Relaxed surfaces of Ca7BaBeMn15P16 (P3m1)

Miller indices refer to the conventional cell with roughly a = 8.1 Å, c = 13.8 Å. A slab's termination, or an adsorbate's site, needn't be the most stable one. Unless it was free, the lattice is the bulk crystal's, which may come from another functional.

A (10-11) slab (4 Ba, 4 Be, 28 Ca, 60 Mn and 64 P atoms), relaxed in r2SCAN with the first 80 atoms held:
160
Lattice="16.2424 0 0 4.1176 15.4814 0 0 0 27.1206" pbc="T T F"
Mn 2.082 7.545 11.104
Mn 6.164 7.514 11.118
Mn 10.203 7.545 11.104
Mn 14.285 7.514 11.118
Be 4.132 15.327 11.089
Be 12.253 15.327 11.089
Mn 8.194 15.352 11.06
Mn 16.315 15.352 11.06
P 1.963 1.011 11.745
P 10.084 1.011 11.745
P 6.196 1.024 11.751
P 14.317 1.024 11.751
P 8.17 8.781 11.798
P 16.291 8.781 11.798
P 4.124 8.739 11.881
P 12.245 8.739 11.881
Ca 4.096 3.2 12.009
Ca 8.152 3.205 11.996
Ca 12.217 3.2 12.009
Ca 16.273 3.205 11.996
Ca 6.157 10.975 11.991
Ca 10.213 10.973 11.994
Ca 14.278 10.975 11.991
Ca 18.334 10.973 11.994
P 8.196 13.196 12.112
P 16.317 13.196 12.112
P 2.083 5.353 12.223
P 6.125 5.364 12.23
P 10.204 5.353 12.223
P 14.246 5.364 12.23
P 4.128 13.202 12.176
P 12.249 13.202 12.176
Mn 4.096 6.578 12.939
Mn 8.163 6.566 12.934
Mn 12.217 6.578 12.939
Mn 16.284 6.566 12.934
Mn 6.141 14.388 12.888
Mn 10.27 14.388 12.861
Mn 14.262 14.388 12.888
Mn 18.391 14.388 12.861
Mn 2.087 1.511 14.182
Mn 6.135 1.483 14.218
Mn 10.208 1.511 14.182
Mn 14.256 1.483 14.218
Mn 8.202 9.11 14.245
Mn 16.323 9.11 14.245
Mn 4.135 9.103 14.264
Mn 12.256 9.103 14.264
P 8.159 2.719 14.9
P 16.281 2.719 14.9
P 6.116 10.3 14.937
P 10.268 10.299 14.95
P 14.238 10.3 14.937
P 18.389 10.299 14.95
P 4.107 2.69 15.034
P 12.228 2.69 15.034
Ca 4.14 12.577 15.136
Ba 8.208 12.57 15.133
Ca 12.261 12.577 15.136
Ba 16.329 12.57 15.133
Ca 2.089 4.817 15.153
Ca 6.13 4.815 15.153
Ca 10.21 4.817 15.153
Ca 14.251 4.815 15.153
P 6.131 14.838 15.33
P 10.291 14.837 15.327
P 14.252 14.838 15.33
P 18.413 14.837 15.327
P 4.128 6.933 15.377
P 12.249 6.933 15.377
P 8.172 6.966 15.37
P 16.293 6.966 15.37
Mn 4.085 0.521 16.049
Mn 12.206 0.521 16.049
Mn 8.153 0.553 16.011
Mn 16.274 0.553 16.011
Mn 10.213 8.142 16.087
Mn 18.334 8.142 16.087
Mn 6.138 8.177 16.071
Mn 14.259 8.177 16.071
Mn 8.164 5.906 8.163
Mn 16.286 5.906 8.163
Mn 4.115 5.939 8.343
Mn 12.237 5.939 8.343
Mn 6.157 13.833 8.33
Mn 14.279 13.833 8.33
Mn 10.247 13.85 8.257
Mn 18.369 13.85 8.257
Ba 4.116 9.446 8.374
Ba 12.237 9.446 8.374
P 2.033 7.111 8.642
P 6.179 7.105 8.643
P 10.154 7.111 8.642
P 14.3 7.105 8.643
P 8.198 15.025 8.572
P 16.319 15.025 8.572
P 4.14 15.012 8.848
P 12.261 15.012 8.848
Ca 2.053 1.653 8.937
Ca 6.123 1.654 8.942
Ca 10.174 1.653 8.937
Ca 14.244 1.654 8.942
Ca 8.177 9.364 8.994
Ca 16.298 9.364 8.994
P 4.08 3.723 9.118
P 8.165 3.696 9.082
P 12.202 3.723 9.118
P 16.286 3.696 9.082
P 6.196 11.591 9.073
P 10.165 11.59 9.068
P 14.317 11.591 9.073
P 18.287 11.59 9.068
Mn 2.028 4.92 9.792
Mn 6.133 4.881 9.83
Mn 10.15 4.92 9.792
Mn 14.254 4.881 9.83
Mn 4.105 12.729 9.786
Mn 12.226 12.729 9.786
Mn 8.174 12.768 9.758
Mn 16.295 12.768 9.758
Be 4.107 3.35 17.183
Be 12.228 3.35 17.183
Mn 8.159 3.087 17.353
Mn 16.28 3.087 17.353
Mn 10.239 10.74 17.426
Mn 18.36 10.74 17.426
Mn 6.201 10.782 17.384
Mn 14.322 10.782 17.384
P 2.182 4.226 17.974
P 6.034 4.219 17.982
P 10.303 4.226 17.974
P 14.155 4.219 17.982
P 4.132 11.97 18.058
P 12.253 11.97 18.058
Ca 8.174 6.335 18.2
Ca 16.296 6.335 18.2
Ca 4.115 6.366 18.241
Ca 12.236 6.366 18.241
P 8.218 11.922 18.247
P 16.339 11.922 18.247
Ca 6.147 14.096 18.234
Ca 10.272 14.094 18.233
Ca 14.268 14.096 18.234
Ca 18.393 14.094 18.233
P 4.107 0.595 18.541
P 12.228 0.595 18.541
P 8.164 0.868 18.456
P 16.285 0.868 18.456
P 6.16 8.491 18.541
P 10.217 8.493 18.542
P 14.281 8.491 18.541
P 18.339 8.493 18.542
Mn 2.215 1.954 18.614
Mn 10.336 1.954 18.614
Mn 6.011 1.969 18.694
Mn 14.132 1.969 18.694
Mn 4.137 9.705 18.939
Mn 12.258 9.705 18.939
Mn 8.179 9.686 18.955
Mn 16.301 9.686 18.955

A (11-20) slab (4 Ba, 4 Be, 28 Ca, 60 Mn and 64 P atoms), relaxed in r2SCAN:
160
Lattice="14.0464 0 0 0.026 13.7882 0 0 0 32.3036" pbc="T T F"
P 12.899 4.683 7.797
P 1.314 9.054 7.883
P 1.201 1.674 8.034
Mn 1.109 4.003 8.075
P 12.974 12.081 8.111
Mn 13.041 2.442 8.222
Ca 3.357 7.249 8.194
Mn 13.072 9.751 8.218
Mn 1.234 11.386 8.22
Ca 10.77 13.638 8.177
Ba 13.946 6.855 9.687
Mn 11.649 4.33 9.82
P 2.514 5.021 9.797
Mn 2.417 2.409 9.931
P 11.609 1.767 10.005
P 11.641 8.914 9.978
P 9.305 12.113 10.004
Ca 0.097 0.015 10.079
P 4.788 1.768 10.127
P 9.252 5.054 10.128
P 4.724 8.826 10.082
Mn 2.348 9.555 10.056
Mn 9.454 9.727 10.136
Mn 11.777 11.358 10.123
Ca 6.926 0.003 10.25
Mn 4.67 4.109 10.162
P 2.516 11.941 10.193
Mn 9.439 2.702 10.337
Ca 7.07 6.881 10.271
Be 4.371 10.968 10.663
Mn 12.843 2.599 12.015
Mn 1.232 4.269 11.963
P 12.879 5.001 12.009
Ca 10.562 6.872 11.991
P 8.235 8.853 12.005
Ca 3.512 0.052 12.097
P 1.166 1.86 12.061
Mn 5.824 2.579 12.13
Mn 8.185 4.251 12.138
P 5.82 4.996 12.05
Ca 3.48 6.934 12.06
P 1.147 8.767 12.083
Mn 5.849 9.503 12.112
Mn 12.835 9.539 12.064
Mn 1.166 11.184 12.135
Mn 8.202 11.267 12.056
P 5.801 11.913 12.065
Ca 10.551 13.766 12.126
P 8.149 1.797 12.152
P 12.843 11.939 12.256
Mn 11.756 4.254 14.041
Ca 14.035 6.903 14.037
Ca 14.037 0.015 14.104
P 11.724 1.803 14.081
Mn 2.312 2.584 14.097
Mn 9.377 2.553 14.146
P 2.324 5.066 14.065
P 4.621 8.822 14.144
P 11.697 8.804 14.101
Mn 2.306 9.557 14.091
Mn 9.427 9.563 14.117
Be 11.733 11.199 14.12
P 9.446 11.95 14.121
P 2.34 12.011 14.14
P 4.678 1.827 14.175
Mn 4.669 4.281 14.151
P 9.436 4.979 14.157
Ba 7.045 6.906 14.165
Mn 4.681 11.254 14.176
Ca 7.019 13.78 14.204
P 12.829 11.938 16.048
Ca 10.522 0.004 16.136
P 1.158 1.832 16.145
Mn 12.851 2.589 16.115
Mn 1.199 4.252 16.114
P 12.855 4.987 16.073
P 1.206 8.839 16.109
Mn 12.855 9.539 16.12
Ca 3.499 0.004 16.181
P 8.181 1.832 16.172
Mn 5.828 2.589 16.202
Mn 8.222 4.252 16.203
P 5.832 4.987 16.244
Ca 3.511 6.911 16.165
Ca 10.534 6.911 16.153
P 8.229 8.839 16.208
Mn 5.832 9.539 16.197
Mn 1.176 11.23 16.151
Mn 8.199 11.23 16.166
P 5.805 11.938 16.268
P 11.701 1.827 18.142
Mn 11.705 11.253 18.141
Ca 14.042 13.779 18.113
Ca 7.014 0.015 18.213
P 4.7 1.804 18.236
Mn 2.354 2.553 18.171
Mn 9.335 2.584 18.22
Mn 11.692 4.281 18.166
P 2.413 4.979 18.16
Ba 0.022 6.906 18.152
P 4.674 8.804 18.216
P 11.645 8.821 18.173
Mn 2.404 9.563 18.2
Mn 9.329 9.557 18.226
Be 4.709 11.199 18.197
P 2.423 11.95 18.196
P 9.363 12.011 18.177
Mn 4.733 4.254 18.276
P 9.347 5.066 18.252
Ca 7.012 6.903 18.28
P 5.819 11.939 20.061
Ca 10.535 0.052 20.22
P 1.126 1.797 20.165
Mn 12.847 2.579 20.187
Mn 1.162 4.251 20.179
P 8.171 8.767 20.234
Mn 12.872 9.503 20.205
Mn 8.189 11.184 20.182
Ca 3.528 13.766 20.19
P 8.189 1.86 20.257
Mn 5.82 2.599 20.302
P 5.856 5.001 20.308
P 12.843 4.996 20.267
Ca 3.539 6.872 20.326
Ca 10.503 6.934 20.257
P 1.212 8.853 20.312
Mn 5.811 9.539 20.253
Mn 1.179 11.267 20.261
P 12.825 11.913 20.252
Mn 8.255 4.269 20.354
Be 11.394 10.968 21.654
Mn 2.415 2.702 21.98
Ca 0.046 6.881 22.046
Ca 13.949 0.003 22.067
P 9.539 11.941 22.124
Ca 7.12 0.015 22.238
P 11.811 1.768 22.19
Mn 11.693 4.109 22.155
P 2.229 5.054 22.189
P 11.748 8.826 22.236
Mn 2.431 9.727 22.182
Mn 4.753 11.358 22.194
P 4.586 1.767 22.312
P 4.618 8.914 22.339
Mn 9.371 9.555 22.261
P 2.281 12.113 22.313
Mn 9.44 2.409 22.386
Mn 4.625 4.33 22.497
P 9.537 5.021 22.52
Ba 6.923 6.855 22.63
Mn 6.018 2.442 24.094
Ca 10.381 7.249 24.123
Mn 6.049 9.752 24.099
Mn 8.258 11.386 24.097
Ca 3.747 13.638 24.14
Mn 8.133 4.003 24.242
P 5.95 12.081 24.206
P 8.225 1.674 24.283
P 8.337 9.054 24.434
P 5.876 4.682 24.519

A (10-11) slab (4 Ba, 4 Be, 28 Ca, 60 Mn and 64 P atoms, net moment 4 μB), relaxed in r2SCAN with the first 66 atoms held:
160
Lattice="16.2424 0 0 4.1176 15.4814 0 0 0 28.379" pbc="T T F"
Mn 2.109 4.69 12.328
Mn 6.182 4.718 12.292
Mn 10.23 4.69 12.328
Mn 14.303 4.718 12.292
Mn 4.176 12.318 12.355
Mn 8.23 12.311 12.374
Mn 12.297 12.318 12.355
Mn 16.351 12.311 12.374
P 4.133 5.926 13.01
P 12.255 5.926 13.01
P 10.212 13.507 13.047
P 18.333 13.507 13.047
P 8.202 5.898 13.144
P 16.323 5.898 13.144
P 6.242 13.506 13.06
P 14.363 13.506 13.06
Ca 4.117 0.302 13.246
Ba 8.186 0.296 13.243
Ca 12.238 0.302 13.246
Ba 16.307 0.296 13.243
Ca 6.184 8.024 13.263
Ca 10.225 8.022 13.263
Ca 14.305 8.024 13.263
Ca 18.346 8.022 13.263
P 2.148 2.563 13.437
P 6.108 2.563 13.44
P 10.269 2.563 13.437
P 14.23 2.563 13.44
P 8.223 10.14 13.487
P 16.344 10.14 13.487
P 4.146 10.174 13.48
P 12.267 10.174 13.48
Mn 4.127 3.76 14.121
Mn 12.248 3.76 14.121
Mn 8.18 3.728 14.159
Mn 16.301 3.728 14.159
Mn 6.187 11.349 14.197
Mn 14.308 11.349 14.197
Mn 10.233 11.384 14.182
Mn 18.354 11.384 14.182
Mn 4.145 6.285 15.452
Be 8.204 6.26 15.481
Mn 12.266 6.285 15.452
Be 16.325 6.26 15.481
Mn 6.232 13.928 15.51
Mn 14.354 13.928 15.51
Mn 10.272 13.96 15.495
Mn 18.393 13.96 15.495
P 2.032 7.425 16.137
P 6.265 7.439 16.143
P 10.153 7.425 16.137
P 14.386 7.439 16.143
P 8.239 15.196 16.19
P 16.36 15.196 16.19
P 4.193 15.154 16.273
P 12.314 15.154 16.273
Ca 2.108 1.908 16.383
Ca 6.164 1.906 16.386
Ca 10.229 1.908 16.383
Ca 14.285 1.906 16.386
Ca 4.165 9.614 16.401
Ca 8.221 9.619 16.388
Ca 12.286 9.614 16.401
Ca 16.342 9.619 16.388
P 4.147 4.129 16.504
P 12.268 4.129 16.504
Mn 18.373 10.826 9.124
Mn 6.211 10.761 9.256
Mn 8.187 3.135 9.479
Mn 16.307 3.13 9.473
Mn 10.253 10.822 9.516
Mn 14.301 10.848 9.473
Be 4.125 3.126 9.864
Be 12.247 3.121 9.868
P 6.051 4.235 9.853
P 10.326 4.236 9.866
P 14.172 4.231 9.856
P 2.197 4.251 9.864
P 4.155 11.91 9.914
P 8.175 11.985 9.897
P 12.282 12.03 9.881
P 16.398 11.975 9.914
P 8.173 0.882 10.134
P 16.299 0.87 10.122
Ca 12.253 6.416 10.145
Ca 4.158 6.383 10.157
Ca 8.241 6.412 10.245
Ca 16.294 6.396 10.245
Ca 6.233 14.219 10.172
Ca 10.239 14.218 10.176
Ca 14.333 14.23 10.186
Ca 18.377 14.227 10.166
P 4.12 0.944 10.293
P 12.249 0.931 10.296
P 14.279 8.543 10.26
P 6.241 8.564 10.299
P 10.261 8.554 10.252
P 18.312 8.62 10.257
Mn 4.209 9.594 10.877
Mn 2.093 2.054 10.976
Mn 6.145 2.057 11.003
Mn 10.218 2.051 10.981
Mn 14.271 2.052 11.001
Mn 16.187 9.692 11.013
Mn 8.312 9.704 11.057
Mn 12.254 9.73 11.061
Mn 6.157 10.896 11.737
Mn 18.388 10.663 11.752
P 8.204 4.2 16.519
P 16.323 4.167 16.543
P 18.394 11.766 16.534
P 6.175 11.775 16.57
P 10.239 11.765 16.557
P 14.348 11.781 16.571
Mn 12.274 12.962 17.209
Mn 2.131 5.316 17.303
Mn 6.188 5.322 17.264
Mn 10.253 5.328 17.305
Mn 14.307 5.319 17.27
Mn 4.161 13.006 17.319
Mn 8.187 12.993 17.329
Mn 16.379 13.002 17.33
Mn 10.239 7.996 18.542
Mn 18.343 7.959 18.545
Mn 0.086 0.127 18.643
Mn 6.246 7.945 18.592
Mn 14.354 7.939 18.601
Mn 4.366 0.017 18.687
Mn 12.088 0.053 18.688
Mn 12.329 15.458 18.655
P 6.416 1.314 19.188
P 10.025 1.289 19.185
P 4.162 9.113 19.236
P 12.298 9.149 19.249
P 2.113 1.268 19.253
P 14.269 1.264 19.25
Ca 8.21 3.513 19.348
P 8.223 9.178 19.286
P 16.322 9.157 19.291
Ca 16.319 3.462 19.387
Ca 6.212 11.228 19.486
Ca 18.357 11.223 19.481
Ca 10.268 11.347 19.471
Ca 14.303 11.345 19.482
P 12.278 13.418 19.522
P 2.084 5.718 19.748
P 14.329 5.723 19.725
P 6.233 5.762 19.717
P 10.199 5.783 19.746
P 8.238 13.313 19.717
P 16.352 13.329 19.703
P 4.18 13.322 19.752
Ba 4.236 3.33 20.016
Ba 12.189 3.356 20.009
Mn 4.14 6.893 20.006
Mn 12.266 6.926 20.024
Mn 6.244 14.494 19.99
Mn 18.356 14.474 20.069
Mn 16.331 6.925 20.203
Mn 8.216 6.975 20.224

A (10-12) slab (4 Ba, 4 Be, 28 Ca, 60 Mn and 64 P atoms, net moment 0.6 μB), relaxed in r2SCAN with the first 95 atoms held:
160
Lattice="8.1556 0 0 0 19.7014 0 0 0 35.2851" pbc="T T F"
Mn 2.053 3.821 12.362
Mn 6.103 3.821 12.362
Mn 2.033 13.728 12.426
Mn 6.122 13.728 12.426
Ca 2.038 7.325 12.619
Ca 6.117 7.325 12.619
Ca 2.029 17.19 12.639
Ca 6.127 17.19 12.639
Mn 2.05 0.944 12.815
Mn 6.106 0.944 12.815
Mn 2.03 10.859 12.911
Mn 6.126 10.859 12.911
P 0 9.47 13.125
P 4.078 19.261 13.065
P 4.078 9.485 13.224
P 0 19.246 13.188
P 2.087 2.606 14.545
P 6.069 2.606 14.545
P 2.038 12.581 14.612
P 6.118 12.581 14.612
Mn 4.078 1.269 14.798
Mn 0 1.253 14.861
Mn 0 11.218 14.898
Mn 4.078 11.237 14.921
Ba 0 4.812 15.087
Ca 4.078 4.81 15.078
Ca 0 14.695 15.086
Ca 4.078 14.689 15.104
Mn 0 8.34 15.331
Mn 4.078 18.093 15.258
Be 0 18.168 15.293
Mn 4.078 8.37 15.37
P 2.094 7.025 15.626
P 6.062 7.025 15.626
P 1.943 16.846 15.552
P 6.213 16.846 15.552
P 4.078 0.161 16.942
P 0 0.139 16.994
P 0 10.062 17.089
P 4.078 10.083 17.107
Mn 2.044 8.711 17.341
Mn 6.111 8.711 17.341
Mn 2.025 18.506 17.277
Mn 6.13 18.506 17.277
Ca 2.039 2.308 17.534
Ca 6.116 2.308 17.534
Ca 2.049 12.173 17.555
Ca 6.106 12.173 17.555
Mn 2.028 15.629 17.73
Mn 6.128 15.629 17.73
Mn 2.048 5.842 17.826
Mn 6.107 5.842 17.826
P 4.078 4.453 18.04
P 0 14.245 17.98
P 0 4.469 18.139
P 4.078 14.229 18.104
P 2.04 7.565 19.528
P 6.116 7.565 19.528
P 1.991 17.291 19.461
P 6.165 17.291 19.461
Mn 0 15.954 19.714
Mn 0 6.221 19.836
Mn 4.078 6.201 19.813
Mn 4.078 15.938 19.776
Ca 0 9.673 20.019
Ca 4.078 9.678 20.001
Ca 0 19.495 19.993
Ba 4.078 19.497 20.002
Mn 4.078 3.323 20.246
Mn 0 13.077 20.173
Be 4.078 13.151 20.208
Mn 0 3.354 20.285
P 1.984 2.008 20.541
P 6.172 2.008 20.541
P 2.135 11.83 20.467
P 6.02 11.83 20.467
P 0 14.846 21.857
P 4.078 14.824 21.91
P 4.078 5.045 22.005
P 0 5.066 22.023
Mn 2.053 13.489 22.192
Mn 6.103 13.489 22.192
Mn 2.033 3.695 22.257
Mn 6.122 3.695 22.257
Ca 2.038 16.993 22.45
Ca 6.117 16.993 22.45
Ca 2.029 7.157 22.47
Ca 6.127 7.157 22.47
Mn 2.05 10.612 22.646
Mn 6.106 10.612 22.646
Mn 2.03 0.826 22.741
Mn 6.126 0.826 22.741
P 4.078 9.228 22.896
P 0 9.213 23.019
P 0 19.138 22.955
P 0 4.55 8.385
Mn 2.084 5.612 8.411
Mn 6.072 5.612 8.411
P 0 14.44 8.417
P 4.078 14.399 8.435
P 4.078 4.423 8.538
Mn 2.05 15.546 8.471
Mn 6.105 15.546 8.471
Ba 4.078 9.923 9.539
P 1.986 7.615 9.74
P 6.17 7.615 9.74
P 2.037 17.569 9.758
P 6.118 17.569 9.758
Mn 0 6.331 9.949
Mn 0 16.265 10.048
Mn 4.078 6.289 10.095
Mn 4.078 16.254 10.072
Ca 0 19.663 10.238
Ca 4.078 19.686 10.163
Ca 0 9.777 10.275
Mn 0 3.344 10.395
Be 4.078 3.357 10.409
Mn 0 13.344 10.458
Mn 4.078 13.327 10.501
P 2.111 2.112 10.67
P 6.044 2.112 10.67
P 1.996 12.018 10.746
P 6.16 12.018 10.746
P 0 5.169 11.994
P 4.078 5.157 12.215
P 0 15.061 12.181
P 4.078 15.055 12.217
P 4.078 19.205 23.076
P 2.071 12.294 24.379
P 6.085 12.294 24.379
P 2.016 2.539 24.459
P 6.14 2.539 24.459
Mn 0 10.977 24.591
Mn 4.078 10.956 24.602
Mn 0 1.144 24.7
Mn 4.078 1.231 24.801
Ca 0 4.635 24.835
Ca 4.078 14.504 24.826
Ca 4.078 4.602 24.886
Mn 0 17.937 25.096
Mn 4.078 7.713 25.159
Mn 4.078 18.008 25.16
Ba 0 14.467 25.273
P 1.934 6.658 25.395
P 6.222 6.658 25.395
Mn 1.928 9.099 25.361
Mn 6.228 9.099 25.361
P 2.111 16.673 25.372
P 6.045 16.673 25.372
Be 0 7.561 25.813
P 4.078 9.628 26.617
P 0 9.683 26.679
P 0 0.019 26.947
Mn 2.023 18.453 26.885
Mn 6.133 18.453 26.885
P 4.078 19.683 27.043
Ca 2.06 2.004 27.249
Ca 6.095 2.004 27.249
Ca 2.088 11.565 27.225
Ca 6.068 11.565 27.225
